Relaxed point defects in Ag2CdGeTeSe3 (Cm)

Each is one defect in a periodic cell, named by the atoms that it adds and removes. Nearby atoms may have rearranged, and its site needn't be the most stable one. Unless it was free, the lattice is the bulk crystal's, which may come from another functional.

Ag in place of one Te atom (Ag13Cd6Ge6Se18Te5, charge -1), loosely relaxed in r2SCAN+rVV10:
48
Lattice="8.4281 -4.179 -6.0767 4.3646 -8.3579 6.1263 -4.3646 -8.3579 -6.1263" pbc="T T T"
Ge 1.928 -12.421 -9.163
Ge 6.063 -8.541 -9.247
Cd 6.087 -12.722 -8.919
Ag 3.927 -11.496 -7.853
Se 4.047 -8.735 -7.908
Ag 4.754 -13.894 -6.821
Ag -0.049 -10.715 -6.264
Ag 4.249 -6.8 -6.097
Ag 8.422 -19.007 -5.968
Ag 8.376 -14.578 -6.034
Ag 4.442 -10.025 -5.518
Se 6.087 -19.001 -4.771
Se 2.268 -14.899 -4.766
Se 2.042 -10.336 -4.656
Se 6.168 -14.389 -4.616
Se -2.115 -10.66 -4.607
Se 2.062 -6.536 -4.602
Se -2.208 -6.274 -4.567
Se 6.284 -6.009 -4.605
Se 6.631 -10.581 -4.398
Cd 6.139 -16.768 -3.364
Cd 2.077 -12.685 -3.273
Ge 6.27 -12.564 -3.076
Cd 10.548 -12.623 -3.057
Ge 2.048 -8.437 -3.139
Ge 10.512 -8.369 -3.113
Cd 6.375 -8.191 -3.094
Cd 1.96 -4.248 -3.138
Se 0.138 -8.475 -1.764
Se 4.204 -4.329 -1.779
Se 4.301 -12.53 -1.742
Te 3.976 -16.735 -1.565
Te -0.195 -12.62 -1.595
Se 8.651 -8.031 -1.63
Te 4.065 -8.391 -1.492
Te -0.371 -4.127 -1.524
Te 8.253 -12.715 -1.399
Ag 8.411 -10.209 -0.273
Ag 0.168 -6.442 -0.178
Ag 4.31 -14.492 0.019
Ag 4.233 -10.644 0.113
Ag 0.106 -1.863 0.115
Ag 4.37 -6.112 0.164
Se 6.409 -10.326 1.507
Se 2.039 -10.761 1.573
Se 2.124 -6.147 1.571
Ge 6.341 -8.372 2.891
Se 4.442 -8.365 4.339

Ag in place of one Te atom (Ag13Cd6Ge6Se18Te5, charge -3), loosely relaxed in r2SCAN+rVV10:
48
Lattice="8.4281 -4.179 -6.0767 4.3646 -8.3579 6.1263 -4.3646 -8.3579 -6.1263" pbc="T T T"
Cd 5.817 -12.55 -8.901
Se 4.108 -8.773 -7.715
Ag 3.418 -12.995 -7.532
Ag 5.054 -11.029 -6.581
Ag 5.611 -13.818 -6.363
Ag 4.034 -6.628 -6.24
Ag 8.382 -19.064 -6.041
Ag 0.153 -10.721 -5.966
Ag 8.438 -6.19 -5.769
Se 2.564 -14.188 -5.381
Se 2.383 -10.107 -4.76
Se 6.125 -19.001 -4.656
Se 1.935 -6.395 -4.613
Se -2.298 -6.214 -4.553
Se 6.066 -6.174 -4.625
Se -2.129 -10.599 -4.539
Se 6.416 -10.637 -4.353
Se 6.565 -14.593 -4.129
Cd 2.089 -12.453 -3.518
Ge 2.024 -8.324 -3.204
Cd 1.786 -4.094 -3.217
Ge 10.341 -16.849 -3.081
Ge 10.506 -8.344 -3.093
Ge 6.095 -4.203 -3.121
Cd 10.518 -12.581 -2.964
Cd 6.326 -8.259 -2.977
Cd 6.031 -17.028 -2.883
Ge 6.251 -12.556 -2.923
Se 0.048 -8.446 -1.882
Se 4.027 -4.045 -1.85
Te -0.112 -12.647 -1.678
Se 4.202 -12.521 -1.72
Se 8.675 -7.954 -1.601
Te -0.436 -4.218 -1.477
Te 3.679 -16.865 -1.444
Te 3.956 -8.166 -1.426
Te 8.243 -12.465 -1.287
Ag 4.201 -14.574 -0.081
Ag 0.011 -10.366 -0.076
Ag 4.179 -10.513 -0.01
Ag 8.357 -9.969 0.015
Ag 0.049 -6.566 -0.04
Ag 4.404 -5.79 0.137
Se 6.231 -10.199 1.547
Se 2.032 -10.706 1.613
Se 2.143 -6.116 1.559
Ge 6.071 -8.036 2.818
Se 4.275 -8.568 4.531

Cd in place of one Se atom (Ag12Cd7Ge6Se17Te6, charge +2), loosely relaxed in r2SCAN+rVV10:
48
Lattice="8.4281 -4.179 -6.0767 4.3646 -8.3579 6.1263 -4.3646 -8.3579 -6.1263" pbc="T T T"
Cd 5.511 -12.288 -9.756
Se 4.219 -8.291 -7.971
Te 3.842 -12.648 -7.627
Ag 4.327 -10.288 -6.397
Ag 4.141 -14.966 -6.099
Ag 4.463 -6.52 -6.071
Ag 0.107 -10.68 -6.005
Ag 8.502 -14.782 -5.577
Ag 8.445 -10.209 -5.446
Se 2.284 -10.286 -4.696
Se 6.445 -18.986 -4.606
Se 1.995 -14.854 -4.62
Se 6.192 -14.392 -4.598
Se 2.228 -6.525 -4.644
Se 6.49 -6.117 -4.568
Se -2.135 -10.6 -4.534
Se 6.146 -10.601 -4.531
Cd 2.134 -12.562 -3.293
Cd 2.007 -4.23 -3.289
Cd 6.208 -16.697 -3.166
Ge 1.856 -8.396 -3.208
Ge 6.212 -4.185 -3.18
Ge 6.211 -12.514 -3.096
Cd 10.483 -12.493 -3.072
Cd 6.095 -8.323 -3.069
Ge 10.418 -8.395 -3.04
Cd -0.296 -9.705 -2.591
Se 4.27 -4.074 -1.857
Se 4.283 -12.561 -1.726
Se 8.482 -8.497 -1.723
Te 3.946 -16.801 -1.49
Te -0.213 -12.414 -1.549
Te 3.784 -8.303 -1.461
Te -0.189 -4.366 -1.54
Te 8.213 -12.584 -1.446
Ag 0.153 -1.988 -0.178
Ag 4.653 -14.55 -0.134
Ag 4.426 -10.573 -0.103
Ag 4.406 -5.976 -0.145
Ag 0.273 -14.805 0.102
Ag 8.643 -10.348 0.153
Se 2.436 -14.324 1.412
Se 6.406 -10.255 1.513
Se 2.367 -10.562 1.568
Se 2.34 -6.041 1.556
Ge 2.141 -12.493 2.962
Ge 6.304 -8.374 2.987
Se 4.374 -8.266 4.394

Cd in place of one Se atom (Ag12Cd7Ge6Se17Te6, charge -2), loosely relaxed in r2SCAN+rVV10:
48
Lattice="8.4281 -4.179 -6.0767 4.3646 -8.3579 6.1263 -4.3646 -8.3579 -6.1263" pbc="T T T"
Cd 6.061 -12.539 -9.358
Se 4.248 -8.409 -7.912
Te 3.773 -12.584 -7.705
Ag 4.358 -10.352 -6.182
Ag 4.386 -6.492 -6.152
Ag 4.182 -14.815 -6.096
Ag 0.008 -10.679 -5.943
Ag 8.733 -13.974 -5.447
Ag 8.828 -11.177 -5.437
Se -2.358 -10.555 -4.79
Se 6.402 -18.971 -4.66
Se 2.195 -10.242 -4.658
Se 2.182 -6.48 -4.703
Se 6.471 -6.063 -4.709
Se 2.04 -14.758 -4.532
Se 6.266 -14.452 -4.521
Se 6.349 -10.637 -4.528
Cd 6.366 -8.273 -3.19
Ge -2.216 -4.463 -3.19
Cd 1.921 -4.263 -3.231
Ge 6.157 -4.178 -3.221
Cd 6.261 -16.77 -3.129
Ge 6.16 -12.534 -3.074
Cd 2.001 -12.424 -3.142
Ge -2.192 -12.285 -3.14
Ge 1.836 -8.34 -3.105
Se 4.201 -4.035 -1.86
Se 8.641 -8.37 -1.752
Se 4.261 -12.579 -1.667
Te 4.098 -8.249 -1.618
Te 3.951 -16.77 -1.503
Te 8.231 -12.538 -1.503
Cd -0.374 -8.354 -1.545
Te -0.204 -11.952 -1.398
Te -0.232 -4.819 -1.44
Ag -0.052 -14.513 -0.454
Ag 0.051 -2.285 -0.489
Ag 4.309 -10.477 -0.107
Ag 4.429 -5.967 -0.124
Ag 4.343 -14.542 0.13
Ag 8.593 -10.265 0.095
Se 1.974 -14.555 1.29
Se 6.372 -10.257 1.53
Se 2.406 -10.82 1.693
Se 2.471 -5.873 1.678
Cd 1.978 -8.342 2.73
Ge 6.288 -8.354 2.982
Se 4.296 -8.388 4.316

Cd in place of one Se atom (Ag12Cd7Ge6Se17Te6, charge +1, atomic moments summing to 0.6 μB), relaxed in r2SCAN+rVV10:
48
Lattice="8.4281 -4.179 -6.0767 4.3646 -8.3579 6.1263 -4.3646 -8.3579 -6.1263" pbc="T T T"
Cd 5.894 -12.541 -9.49
Se 4.221 -8.343 -7.947
Te 3.844 -12.605 -7.644
Ag 4.298 -10.285 -6.268
Ag 4.09 -14.941 -6.198
Ag 4.414 -6.448 -6.167
Ag 0.081 -10.715 -6.056
Ag 8.488 -10.62 -5.721
Ag 8.463 -14.636 -5.473
Se 6.466 -19.025 -4.658
Se -2.174 -10.652 -4.688
Se 2.198 -10.287 -4.679
Se 2.206 -6.5 -4.722
Se -2.126 -6.112 -4.715
Se 2.027 -14.828 -4.582
Se 6.109 -14.483 -4.551
Se 6.46 -6.144 -4.645
Se 6.21 -10.678 -4.549
Cd 2.054 -4.246 -3.305
Cd 2.047 -12.523 -3.22
Ge 1.872 -8.374 -3.246
Ge 6.252 -4.222 -3.236
Cd 6.219 -16.812 -3.144
Ge 6.172 -12.579 -3.091
Cd 10.518 -12.531 -3.13
Cd 6.231 -8.359 -3.139
Ge 10.489 -8.324 -3.116
Se 4.317 -4.121 -1.88
Se 8.555 -8.512 -1.772
Se 4.26 -12.567 -1.71
Te -0.238 -12.245 -1.556
Te 3.908 -8.263 -1.566
Te -0.188 -4.472 -1.582
Te 3.941 -16.806 -1.497
Te 8.224 -12.53 -1.503
Cd -0.227 -8.574 -1.509
Ag 0.169 -14.618 -0.198
Ag 4.398 -10.513 -0.157
Ag 0.145 -2.098 -0.22
Ag 4.42 -5.985 -0.091
Ag 4.472 -14.542 -0.03
Ag 8.634 -10.314 0.18
Se 6.381 -10.264 1.502
Se 2.314 -6.058 1.526
Se 2.361 -10.671 1.552
Ge 2.119 -12.625 2.941
Ge 6.303 -8.382 2.978
Se 4.374 -8.356 4.387

Cd in place of one Se atom (Ag12Cd7Ge6Se17Te6, charge -1, atomic moments summing to 0.5 μB), relaxed in r2SCAN+rVV10:
48
Lattice="8.4281 -4.179 -6.0767 4.3646 -8.3579 6.1263 -4.3646 -8.3579 -6.1263" pbc="T T T"
Cd 5.955 -12.545 -9.416
Ge 6.199 -16.562 -9.189
Se 4.227 -8.375 -7.92
Te 3.785 -12.591 -7.664
Ag 4.384 -10.32 -6.22
Ag 4.437 -6.461 -6.169
Ag 4.175 -14.861 -6.08
Ag 0.049 -10.662 -5.985
Ag 8.636 -13.994 -5.471
Ag 8.737 -11.172 -5.416
Se -2.273 -6.139 -4.761
Se 6.423 -18.979 -4.659
Se -2.263 -10.61 -4.73
Se 2.225 -10.27 -4.692
Se 2.222 -6.449 -4.74
Se 6.489 -6.084 -4.68
Se 2.028 -14.763 -4.537
Se 6.233 -14.459 -4.506
Se 6.313 -10.629 -4.514
Ge 1.82 -8.339 -3.241
Cd 6.268 -8.285 -3.158
Ge -2.219 -4.349 -3.158
Cd 1.943 -4.268 -3.214
Ge 6.195 -4.182 -3.23
Cd 6.228 -16.778 -3.125
Ge 6.138 -12.535 -3.071
Cd 1.966 -12.434 -3.142
Se 4.254 -4.059 -1.866
Se 8.582 -8.394 -1.756
Se 4.234 -12.562 -1.679
Cd -0.3 -8.34 -1.616
Te 3.964 -8.269 -1.609
Te 3.927 -16.764 -1.493
Te 8.217 -12.521 -1.498
Te -0.242 -12.041 -1.4
Te -0.231 -4.729 -1.448
Ag 0.113 -2.217 -0.392
Ag 0.05 -14.569 -0.337
Ag 4.465 -5.997 -0.161
Ag 4.381 -10.494 -0.111
Ag 4.393 -14.527 0.08
Ag 8.604 -10.261 0.113
Se 6.384 -10.267 1.546
Se 2.369 -10.743 1.61
Se 2.438 -5.925 1.602
Cd 1.999 -8.333 2.795
Ge 6.276 -8.352 2.982
Se 4.312 -8.378 4.352

Cd in place of one Te atom (Ag12Cd7Ge6Se18Te5, charge +2), relaxed in r2SCAN+rVV10:
48
Lattice="8.4281 -4.179 -6.0767 4.3646 -8.3579 6.1263 -4.3646 -8.3579 -6.1263" pbc="T T T"
Se 4.18 -8.673 -7.915
Cd 3.965 -12.502 -7.647
Ag 4.062 -6.656 -6.297
Ag -0.111 -10.567 -6.189
Ag 8.348 -6.045 -6.054
Ag 8.385 -19.042 -5.999
Ag 4.343 -14.83 -5.908
Ag 4.312 -10.2 -5.854
Se 6.165 -18.973 -4.65
Se 2.065 -14.781 -4.658
Se -2.278 -10.632 -4.679
Se 2.01 -10.273 -4.66
Se -2.223 -6.132 -4.667
Se 6.156 -6.063 -4.65
Se 6.454 -14.396 -4.594
Se 6.446 -10.62 -4.551
Se 2.118 -6.436 -4.558
Cd -1.863 -8.394 -3.371
Cd 6.238 -16.704 -3.202
Cd 2.006 -12.525 -3.179
Ge 2.053 -8.375 -3.161
Cd 6.23 -8.304 -3.157
Ge 6.149 -4.158 -3.227
Ge 10.543 -16.806 -3.1
Ge 6.248 -12.523 -3.095
Ge 10.53 -8.315 -3.11
Cd 2.036 -4.13 -3.149
Se 4.291 -12.539 -1.773
Se 8.546 -8.069 -1.778
Se 0.145 -8.449 -1.717
Se 4.327 -4.198 -1.717
Te 3.994 -16.63 -1.53
Te -0.265 -12.58 -1.525
Te 8.262 -12.556 -1.463
Te 4.002 -8.406 -1.463
Te -0.252 -4.177 -1.509
Ag 8.442 -10.111 -0.199
Ag 0.139 -6.454 -0.067
Ag 0.223 -10.391 0.03
Ag 4.286 -6.106 0.046
Ag 4.405 -14.394 0.069
Ag 4.363 -10.7 0.064
Se 6.473 -10.243 1.517
Se 2.225 -10.692 1.598
Se 2.136 -6.06 1.553
Cd 2.14 -8.355 2.982
Ge 6.357 -8.33 2.953
Se 4.435 -8.338 4.339

Cd in place of one Te atom (Ag12Cd7Ge6Se18Te5, charge -2), loosely relaxed in r2SCAN+rVV10:
48
Lattice="8.4281 -4.179 -6.0767 4.3646 -8.3579 6.1263 -4.3646 -8.3579 -6.1263" pbc="T T T"
Ge 5.994 -8.535 -9.197
Cd 5.94 -12.621 -8.819
Se 4.018 -8.637 -7.825
Cd 3.584 -12.522 -7.304
Ag 5.46 -14.403 -6.672
Ag 0 -10.727 -6.169
Ag 8.383 -14.61 -6.137
Ag 4.14 -6.647 -6.114
Ag 8.427 -19.155 -6.029
Ag 4.459 -10.136 -5.779
Ag 8.532 -6.112 -5.767
Se 2.589 -14.055 -5.372
Se 6.164 -18.987 -4.652
Se 2.09 -10.175 -4.661
Se 1.942 -6.407 -4.623
Se 6.192 -6.058 -4.565
Se -2.079 -10.657 -4.516
Se -2.289 -6.288 -4.49
Se 6.554 -10.628 -4.432
Se 6.433 -14.545 -4.298
Cd 2.121 -12.516 -3.34
Ge 1.994 -8.285 -3.165
Cd 1.732 -4.094 -3.236
Cd 6.315 -8.259 -3.066
Cd 5.964 -16.908 -3.017
Cd 10.54 -12.677 -3.018
Ge 6.256 -12.55 -3.007
Ge 6.092 -4.104 -3.047
Se 3.992 -4.167 -1.888
Se 0.079 -8.444 -1.779
Se 4.27 -12.491 -1.701
Se 8.682 -8.175 -1.683
Te -0.129 -12.709 -1.614
Te 3.69 -16.784 -1.498
Te 3.995 -8.251 -1.473
Te 8.259 -12.567 -1.365
Te -0.453 -4.16 -1.45
Ag 0.21 -6.471 -0.101
Ag 4.176 -14.536 -0.044
Ag 8.404 -10.153 -0.017
Ag 4.182 -10.525 0.077
Ag 4.479 -5.899 0.103
Se 6.288 -10.214 1.527
Se 2.25 -6.207 1.525
Se 2.014 -10.792 1.57
Ge 6.087 -8.046 2.759
Ge 2.139 -4.268 2.937
Se 4.311 -8.581 4.458

Cd in place of one Te atom (Ag12Cd7Ge6Se18Te5, charge -4), relaxed in r2SCAN+rVV10:
48
Lattice="8.4281 -4.179 -6.0767 4.3646 -8.3579 6.1263 -4.3646 -8.3579 -6.1263" pbc="T T T"
Ge 6.07 -8.641 -9.224
Cd 6.062 -12.56 -8.288
Se 4.032 -8.674 -7.883
Cd 3.507 -12.466 -7.36
Ag 4.911 -14.631 -6.264
Ag -0.217 -10.44 -6.224
Ag 4.044 -6.688 -6.239
Ag 4.532 -10.287 -5.858
Se 2.38 -13.987 -5.476
Ag 8.514 -6.012 -5.418
Se 2.083 -10.179 -4.762
Se 6.13 -18.991 -4.738
Se 1.931 -6.357 -4.594
Se 6.056 -6.023 -4.59
Se 6.772 -14.409 -4.545
Se 6.654 -10.621 -4.491
Se -2.021 -9.909 -4.397
Se -2.247 -6.525 -4.344
Cd 6.136 -16.727 -3.319
Cd 2.115 -12.499 -3.348
Ge 2.033 -8.311 -3.25
Cd 1.724 -3.998 -3.178
Ge 6.334 -12.545 -3.082
Cd 6.501 -8.234 -3.121
Ge 6.017 -4.067 -3.077
Cd 10.635 -12.833 -2.84
Te 3.815 -16.659 -1.846
Se 4.323 -12.661 -1.808
Se 8.807 -8.157 -1.845
Se 3.951 -4.1 -1.783
Te -0.116 -12.877 -1.717
Te 4.103 -8.396 -1.656
Se 0.293 -8.408 -1.639
Te 8.246 -12.552 -1.34
Te -0.451 -4.056 -1.345
Ag 0.465 -10.652 -0.334
Ag 4.104 -10.677 -0.086
Ag 8.358 -10.022 -0.106
Ag 0.483 -6.272 -0.106
Ag 4.094 -14.701 0.041
Ag 4.249 -6.134 -0.038
Ag 0.076 -15.05 0.105
Se 6.218 -10.215 1.419
Se 2.328 -6.606 1.639
Se 2.133 -10.813 1.674
Ge 2.287 -4.117 2.479
Ge 5.961 -8.036 2.663
Se 4.465 -8.698 4.539

Cd in place of one Te atom (Ag12Cd7Ge6Se18Te5, charge +1, atomic moments summing to 0.6 μB), relaxed in r2SCAN+rVV10:
48
Lattice="8.4281 -4.179 -6.0767 4.3646 -8.3579 6.1263 -4.3646 -8.3579 -6.1263" pbc="T T T"
Se 4.154 -8.653 -7.911
Cd 4.076 -12.511 -7.642
Ag 4.093 -6.646 -6.281
Ag -0.108 -10.564 -6.194
Ag 8.39 -19.042 -5.996
Ag 8.375 -6.057 -6.044
Ag 4.348 -14.816 -5.906
Ag 4.336 -10.223 -5.87
Se 6.155 -18.997 -4.668
Se 2.049 -14.777 -4.677
Se -2.254 -10.606 -4.656
Se 2.024 -10.28 -4.673
Se 6.157 -6.046 -4.669
Se 6.464 -14.411 -4.57
Se 2.104 -6.446 -4.573
Se -2.23 -6.138 -4.646
Se 6.465 -10.62 -4.538
Cd 6.226 -16.75 -3.238
Cd 2.01 -12.529 -3.187
Cd -1.964 -8.381 -3.24
Ge 2.067 -8.379 -3.175
Cd 6.239 -8.269 -3.201
Ge 6.225 -4.161 -3.151
Ge 10.513 -16.802 -3.099
Ge 6.253 -12.526 -3.097
Ge 10.515 -8.305 -3.115
Cd 2.026 -4.142 -3.148
Se 4.292 -12.535 -1.771
Se 8.537 -8.075 -1.776
Se 0.172 -8.435 -1.737
Se 4.285 -4.183 -1.736
Te 3.99 -16.626 -1.541
Te -0.269 -12.585 -1.533
Te 4.024 -8.423 -1.483
Te -0.277 -4.175 -1.517
Te 8.256 -12.554 -1.45
Ag 8.469 -10.114 -0.193
Ag 0.146 -6.451 -0.074
Ag 0.204 -10.379 -0.001
Ag 4.262 -6.106 0.002
Ag 4.377 -14.401 0.071
Ag 4.346 -10.7 0.084
Se 6.466 -10.243 1.512
Se 2.194 -10.684 1.598
Se 2.138 -6.061 1.561
Ge 6.352 -8.328 2.938
Cd 2.134 -8.353 2.994
Se 4.437 -8.343 4.341

Cd in place of one Ag atom (Ag11Cd7Ge6Se18Te6, charge +1), loosely relaxed in r2SCAN+rVV10:
48
Lattice="8.4281 -4.179 -6.0767 4.3646 -8.3579 6.1263 -4.3646 -8.3579 -6.1263" pbc="T T T"
Cd 6.171 -12.611 -9.236
Se 4.187 -8.368 -7.871
Te 3.883 -12.522 -7.612
Ag 4.256 -14.804 -6.103
Ag 0.01 -10.662 -6.12
Ag 4.285 -10.253 -6.067
Ag 4.24 -6.474 -6.076
Se 6.321 -18.984 -4.578
Se 2.08 -14.81 -4.614
Se 6.334 -14.428 -4.598
Se -2.157 -10.683 -4.625
Se 6.368 -10.639 -4.583
Se 2.084 -10.247 -4.63
Se 2.066 -6.463 -4.603
Se -2.181 -6.116 -4.616
Se 6.349 -6.089 -4.613
Cd 2.059 -12.522 -3.214
Ge 1.96 -8.365 -3.159
Cd 6.249 -8.364 -3.157
Ge 10.463 -8.412 -3.151
Cd 1.999 -4.178 -3.188
Cd 6.265 -16.667 -3.135
Ge 10.478 -16.709 -3.111
Ge 6.233 -12.534 -3.139
Cd 10.487 -12.543 -3.15
Ge 6.256 -4.217 -3.14
Se 4.303 -12.533 -1.763
Se 0.03 -8.381 -1.78
Se 8.555 -8.351 -1.758
Se 4.306 -4.168 -1.805
Te -0.267 -12.433 -1.577
Te 3.974 -16.731 -1.498
Te 8.234 -12.558 -1.484
Te 3.966 -8.352 -1.508
Te -0.292 -4.2 -1.541
Cd 0.057 -14.737 -0.05
Ag 4.369 -14.45 -0.004
Ag 4.394 -10.624 0.001
Ag 8.615 -10.266 -0.004
Ag 0.096 -6.47 -0.009
Ag 4.382 -6.06 -0.019
Ag 0.115 -1.956 0.026
Ag 0.129 -10.207 0.09
Se 2.229 -10.65 1.508
Se 6.456 -10.242 1.524
Se 2.202 -6.115 1.475
Ge 6.357 -8.342 2.96
Se 4.391 -8.395 4.354

Cd in place of one Ge atom (Ag12Cd7Ge5Se18Te6, charge -2), loosely relaxed in r2SCAN+rVV10:
48
Lattice="8.4281 -4.179 -6.0767 4.3646 -8.3579 6.1263 -4.3646 -8.3579 -6.1263" pbc="T T T"
Cd 6.199 -12.559 -9.177
Se 4.197 -8.378 -7.842
Te 3.839 -12.57 -7.678
Ag -0.041 -10.691 -6.151
Ag 4.258 -14.808 -6.098
Ag 4.276 -10.329 -6.103
Ag 4.275 -6.409 -6.132
Se 2.068 -10.44 -4.757
Se 2.086 -6.303 -4.757
Se 6.325 -18.984 -4.562
Se 2.126 -14.824 -4.558
Se -2.175 -10.639 -4.606
Se 6.333 -10.603 -4.56
Se -2.216 -6.108 -4.609
Se 6.348 -6.102 -4.609
Se 6.308 -14.466 -4.534
Cd 1.973 -4.221 -3.258
Cd 2.021 -12.503 -3.231
Cd 1.922 -8.376 -3.159
Ge 6.185 -4.208 -3.157
Cd 6.238 -16.726 -3.066
Ge 10.486 -16.742 -3.114
Ge 6.21 -12.515 -3.142
Cd 6.236 -8.344 -3.065
Se 4.284 -12.492 -1.775
Se 8.596 -8.358 -1.758
Se 4.246 -4.208 -1.818
Te 8.29 -12.513 -1.58
Se -0.152 -8.353 -1.584
Te -0.243 -12.565 -1.528
Te -0.277 -4.144 -1.54
Te 3.946 -16.702 -1.433
Te 4.09 -8.347 -1.384
Ag 0.062 -14.837 0.009
Ag 4.321 -14.364 0.023
Ag 0.058 -10.314 0.049
Ag 8.623 -10.275 0.017
Ag 0.083 -6.383 0.04
Ag 4.437 -6.053 0.023
Ag 0.114 -1.88 0.015
Ag 4.399 -10.631 0.052
Se 2.188 -10.681 1.488
Se 2.222 -6.039 1.459
Se 6.487 -10.25 1.559
Cd 2.127 -8.346 2.83
Ge 6.355 -8.36 2.99
Ge 2.108 -4.181 2.961
Se 4.38 -8.364 4.316

Cd in place of one Ge atom (Ag12Cd7Ge5Se18Te6, charge -1, atomic moments summing to 0.7 μB), loosely relaxed in r2SCAN+rVV10:
48
Lattice="8.4281 -4.179 -6.0767 4.3646 -8.3579 6.1263 -4.3646 -8.3579 -6.1263" pbc="T T T"
Cd 6.171 -12.556 -9.191
Se 4.209 -8.371 -7.843
Te 3.829 -12.569 -7.66
Ag -0.019 -10.719 -6.178
Ag 4.265 -14.811 -6.104
Ag 4.277 -10.317 -6.113
Ag 4.272 -6.409 -6.132
Se 2.069 -10.424 -4.761
Se 2.077 -6.304 -4.764
Se 6.319 -18.988 -4.552
Se 2.129 -14.825 -4.556
Se -2.154 -10.634 -4.617
Se 6.323 -10.604 -4.557
Se -2.204 -6.107 -4.617
Se 6.344 -6.11 -4.61
Se 6.294 -14.459 -4.517
Cd 1.947 -4.218 -3.264
Cd 1.999 -12.496 -3.241
Cd 1.908 -8.367 -3.16
Ge 6.196 -4.217 -3.161
Cd 6.252 -16.728 -3.063
Ge 10.493 -16.744 -3.118
Ge 6.218 -12.508 -3.136
Cd 6.271 -8.345 -3.079
Se 4.262 -12.461 -1.766
Se 8.611 -8.361 -1.755
Se 4.229 -4.241 -1.817
Te 8.283 -12.511 -1.564
Se -0.17 -8.354 -1.59
Te -0.24 -12.555 -1.521
Te -0.278 -4.162 -1.527
Te 3.948 -16.709 -1.421
Te 4.101 -8.355 -1.39
Ag 0.065 -14.838 0.014
Ag 4.326 -14.356 -0.013
Ag 8.629 -10.273 0.016
Ag 4.455 -6.055 0.016
Ag 0.124 -1.888 0.02
Ag 4.417 -10.638 0.061
Ag 0.048 -10.303 0.054
Ag 0.088 -6.407 0.052
Se 2.189 -10.675 1.485
Se 2.233 -6.041 1.459
Se 6.491 -10.24 1.564
Cd 2.109 -8.344 2.832
Ge 6.337 -8.353 3.006
Ge 2.118 -4.173 2.954
Se 4.36 -8.368 4.332

Ge in place of one Se atom (Ag12Cd6Ge7Se17Te6, charge -2), loosely relaxed in r2SCAN+rVV10:
48
Lattice="8.4281 -4.179 -6.0767 4.3646 -8.3579 6.1263 -4.3646 -8.3579 -6.1263" pbc="T T T"
Se 4.178 -8.373 -7.888
Te 3.894 -12.553 -7.643
Ag 4.289 -14.816 -6.062
Ag 4.202 -10.302 -6.061
Ag 4.287 -6.462 -6.148
Ag -0.115 -10.592 -6.023
Ag 8.57 -19.758 -5.554
Se 6.44 -14.394 -4.666
Se -2.332 -10.591 -4.663
Se 2.089 -14.799 -4.588
Se 6.386 -10.587 -4.638
Se 2.155 -6.491 -4.551
Se 6.235 -19.051 -4.538
Se 2.027 -10.387 -4.53
Se 6.301 -6.072 -4.534
Cd -2.47 -8.106 -3.653
Cd 6.321 -16.667 -3.214
Ge 6.305 -12.499 -3.202
Ge 1.897 -8.423 -3.15
Cd 6.334 -8.36 -3.102
Cd 1.96 -4.184 -3.084
Ge -1.995 -12.408 -3.014
Ge 6.156 -4.193 -3.035
Cd 2.022 -12.622 -2.95
Se -0.15 -8.395 -1.958
Se 4.433 -12.55 -1.764
Se 8.616 -8.303 -1.764
Te 4.035 -16.717 -1.563
Se 4.238 -4.22 -1.644
Te -0.408 -4.141 -1.599
Te 8.273 -12.513 -1.5
Te 3.946 -8.406 -1.543
Te 0.267 -12.979 -0.828
Ag 0.194 -10.303 -0.221
Ag 0.098 -6.499 -0.187
Ag -0.02 -1.829 -0.092
Ag 4.502 -14.449 0.049
Ag 8.59 -10.193 -0.027
Ag 4.3 -10.657 0.08
Ag 4.283 -6.205 0.118
Ge 2.194 -14.104 0.954
Se 2.054 -5.904 1.449
Se 6.448 -10.291 1.528
Se 2.153 -10.368 1.569
Ge 1.978 -12.463 2.756
Cd 2.057 -8.083 2.862
Ge 6.348 -8.368 2.954
Se 4.364 -8.292 4.225

Ge in place of one Se atom (Ag12Cd6Ge7Se17Te6, charge -1, atomic moments summing to 0.6 μB), loosely relaxed in r2SCAN+rVV10:
48
Lattice="8.4281 -4.179 -6.0767 4.3646 -8.3579 6.1263 -4.3646 -8.3579 -6.1263" pbc="T T T"
Se 4.205 -8.368 -7.88
Te 3.93 -12.534 -7.699
Ag 4.293 -14.776 -6.099
Ag 4.23 -10.32 -6.075
Ag 4.198 -6.484 -6.085
Ag -0.097 -10.635 -6.005
Ag 8.568 -19.756 -5.609
Se 2.083 -14.795 -4.636
Se 6.413 -14.398 -4.643
Se -2.302 -10.658 -4.638
Se 6.381 -10.597 -4.604
Se 2.043 -10.351 -4.562
Se 6.285 -6.073 -4.555
Se 6.277 -19.027 -4.534
Se 2.041 -6.452 -4.53
Cd -2.436 -8.157 -3.681
Cd 6.336 -16.653 -3.182
Ge 6.319 -12.505 -3.176
Cd 10.453 -12.292 -3.196
Ge 1.881 -8.414 -3.15
Cd 2.073 -12.613 -3.053
Cd 6.311 -8.35 -3.099
Ge 6.164 -4.192 -3.059
Cd 1.97 -4.131 -3.061
Ge -2.051 -12.484 -2.992
Se -0.169 -8.425 -1.956
Se 4.42 -12.509 -1.769
Se 8.596 -8.317 -1.74
Se 4.258 -4.22 -1.658
Te 4.012 -16.773 -1.567
Te 8.267 -12.529 -1.465
Te 3.926 -8.379 -1.541
Te -0.375 -4.125 -1.546
Te 0.368 -12.925 -0.876
Ag 0.041 -6.526 -0.191
Ag 4.478 -14.5 -0.079
Ag 0.188 -10.262 -0.141
Ag 8.629 -10.206 -0.007
Ag 0.006 -1.792 -0.048
Ag 4.326 -10.626 0.068
Ag 4.241 -6.179 0.129
Ge 2.177 -14.102 0.97
Se 6.461 -10.267 1.519
Se 2.016 -5.936 1.461
Se 2.184 -10.386 1.575
Ge 2.034 -12.443 2.814
Ge 6.344 -8.344 2.93
Se 4.357 -8.318 4.208
